Relaxed crystal structures

YTc4P2 (Cmmm), relaxed in r2SCAN:
{"group": "Cmmm", "cell": {"a": 4.038, "b": 13.452, "c": 3.993}, "sites": [["Y", "2a", 0, 0, 0], ["Tc", "4i", 0, 0.3077, 0], ["Tc", "4j", 0, 0.1831, 0.5], ["P", "4j", 0, 0.4127, 0.5]]}

Y2Tc3Al (R-3m), relaxed in r2SCAN:
{"group": "R-3m", "cell": {"a": 5.319, "c": 13.557}, "sites": [["Y", "6c", 0, 0, 0.3787], ["Tc", "9d", 0.5, 0, 0.5], ["Al", "3a", 0, 0, 0]]}

ThTc2Si2 (I4/mmm), relaxed in r2SCAN:
{"group": "I4/mmm", "cell": {"a": 4.28, "c": 9.713}, "sites": [["Th", "2a", 0, 0, 0], ["Tc", "4d", 0, 0.5, 0.25], ["Si", "4e", 0, 0, 0.3662]]}

TmPaTc2 (Fm-3m), relaxed in r2SCAN:
{"group": "Fm-3m", "cell": {"a": 6.775}, "sites": [["Tm", "4a", 0, 0, 0], ["Pa", "4b", 0.5, 0.5, 0.5], ["Tc", "8c", 0.25, 0.25, 0.25]]}

Ti3Mo2Tc3 (Immm), relaxed in r2SCAN:
{"group": "Immm", "cell": {"a": 3.105, "b": 4.344, "c": 17.83}, "sites": [["Ti", "2a", 0, 0, 0], ["Ti", "4j", 0.5, 0, 0.3796], ["Mo", "4i", 0, 0, 0.2461], ["Tc", "2c", 0.5, 0.5, 0], ["Tc", "4j", 0.5, 0, 0.1269]]}

Lu2MoTc3 (P63/mmc), relaxed in r2SCAN:
{"group": "P6_3/mmc", "cell": {"a": 5.39, "c": 8.573}, "sites": [["Lu", "4f", "1/3", "2/3", 0.0622], ["Mo", "2a", 0, 0, 0], ["Tc", "6h", 0.8282, 0.6564, 0.25]]}

Hf3Tc2Ni (P4/mmm), relaxed in r2SCAN:
{"group": "P4/mmm", "cell": {"a": 3.254, "c": 9.512}, "sites": [["Hf", "1a", 0, 0, 0], ["Hf", "2g", 0, 0, 0.3336], ["Tc", "2h", 0.5, 0.5, 0.1751], ["Ni", "1d", 0.5, 0.5, 0.5]]}
